Relaxed crystal structures

CuV6O15 (P1), relaxed in r2SCAN+U:
{"group": "P1", "cell": {"a": 7.244, "b": 7.709, "c": 10.017, "alpha": 105.09, "beta": 90.52, "gamma": 103.3}, "sites": [["Cu", "1a", -0.0243, -0.0185, 0.0001], ["Cu", "1a", 0.5966, 0.9234, 0.2642], ["V", "1a", 0.1227, 0.2802, 0.5391], ["V", "1a", 0.1427, 0.3828, 0.2264], ["V", "1a", 0.235, 0.7302, 0.509], ["V", "1a", 0.3454, 0.1726, 0.7544], ["V", "1a", 0.4337, 0.5222, 0.0377], ["V", "1a", 0.4582, 0.628, 0.7273], ["V", "1a", 0.6237, 0.2895, 0.5471], ["V", "1a", 0.6483, 0.3645, 0.2226], ["V", "1a", 0.7278, 0.715, 0.4994], ["V", "1a", 0.8467, 0.1635, 0.7506], ["V", "1a", 0.9299, 0.5432, 0.0404], ["V", "1a", 0.9582, 0.6185, 0.72], ["O", "1a", 0.0621, 0.0851, 0.4314], ["O", "1a", 0.0665, 0.1607, 0.17], ["O", "1a", 0.1083, 0.2189, 0.7178], ["O", "1a", 0.1609, 0.4345, 0.4097], ["O", "1a", 0.1712, 0.487, 0.0666], ["O", "1a", 0.2048, 0.5838, 0.686], ["O", "1a", 0.2542, 0.7625, 0.3585], ["O", "1a", 0.2906, 0.9553, 0.6354], ["O", "1a", 0.3265, 0.1452, 0.9066], ["O", "1a", 0.3758, 0.3208, 0.5827], ["O", "1a", 0.4058, 0.4177, 0.198], ["O", "1a", 0.4214, 0.4724, 0.8558], ["O", "1a", 0.4685, 0.6933, 0.5502], ["O", "1a", 0.5079, 0.7446, 0.0944], ["O", "1a", 0.5185, 0.8217, 0.8367], ["O", "1a", 0.5858, 0.0888, 0.4333], ["O", "1a", 0.6155, 0.1425, 0.1815], ["O", "1a", 0.6088, 0.2199, 0.7238], ["O", "1a", 0.6591, 0.4337, 0.4056], ["O", "1a", 0.6651, 0.4535, 0.0553], ["O", "1a", 0.6888, 0.5712, 0.6705], ["O", "1a", 0.712, 0.7639, 0.3509], ["O", "1a", 0.7923, 0.9524, 0.6371], ["O", "1a", 0.8641, 0.1361, 0.9075], ["O", "1a", 0.8918, 0.3346, 0.5944], ["O", "1a", 0.9137, 0.4528, 0.2107], ["O", "1a", 0.9215, 0.4799, 0.862], ["O", "1a", 0.9798, 0.6888, 0.5429], ["O", "1a", 0.9624, 0.7658, 0.0838], ["O", "1a", 0.9973, 0.8204, 0.8319]]}

CaV3O8 (P21/m), relaxed in r2SCAN+U:
{"group": "P2_1/m", "cell": {"a": 7.176, "b": 3.633, "c": 12.116, "beta": 107.37}, "sites": [["Ca", "2e", 0.494, 0.25, 0.6862], ["V", "2e", 0.856, 0.25, 0.5378], ["V", "2e", 0.1965, 0.25, 0.0804], ["V", "2e", 0.0557, 0.25, 0.8061], ["O", "2e", 0.0687, 0.25, 0.4645], ["O", "2e", 0.8753, 0.25, 0.9231], ["O", "2e", 0.8162, 0.25, 0.6733], ["O", "2e", 0.4041, 0.25, 0.1882], ["O", "2e", 0.6357, 0.25, 0.4394], ["O", "2e", 0.2544, 0.25, 0.9555], ["O", "2e", 0.1987, 0.25, 0.724], ["O", "2e", 0.9966, 0.25, 0.1683]]}

CaV3O8 (P-1), relaxed in r2SCAN+U:
{"group": "P-1", "cell": {"a": 7.177, "b": 7.26, "c": 12.115, "alpha": 90.02, "beta": 107.32, "gamma": 89.96}, "sites": [["Ca", "2i", 0.4893, 0.1259, 0.6894], ["Ca", "2i", 0.4897, 0.6244, 0.6934], ["V", "2i", 0.8567, 0.124, 0.5397], ["V", "2i", 0.8545, 0.6251, 0.5319], ["V", "2i", 0.1995, 0.1243, 0.0792], ["V", "2i", 0.1995, 0.6255, 0.0765], ["V", "2i", 0.0568, 0.1244, 0.8073], ["V", "2i", 0.0299, 0.6236, 0.7963], ["O", "2i", 0.0694, 0.1198, 0.4617], ["O", "2i", 0.0645, 0.6309, 0.46], ["O", "2i", 0.8768, 0.1253, 0.9222], ["O", "2i", 0.8701, 0.6247, 0.9244], ["O", "2i", 0.8059, 0.125, 0.6694], ["O", "2i", 0.8047, 0.6249, 0.6753], ["O", "2i", 0.4091, 0.1226, 0.1854], ["O", "2i", 0.4101, 0.6272, 0.1831], ["O", "2i", 0.6396, 0.1271, 0.4398], ["O", "2i", 0.635, 0.6225, 0.4349], ["O", "2i", 0.256, 0.122, 0.9535], ["O", "2i", 0.2495, 0.6279, 0.9514], ["O", "2i", 0.1894, 0.1225, 0.7183], ["O", "2i", 0.1823, 0.6259, 0.7198], ["O", "2i", 1.0043, 0.1305, 0.1695], ["O", "2i", 1.0003, 0.6196, 0.1697]]}

V2O3 (C2/c), relaxed in r2SCAN+U:
{"group": "I2/a", "cell": {"a": 7.254, "b": 5.074, "c": 5.545, "beta": 96.34}, "sites": [["V", "8f", 0.3455, 0.0031, 0.2973], ["O", "8f", 0.4027, 0.85, 0.6448], ["O", "4e", 0.25, 0.3196, 0.5]]}
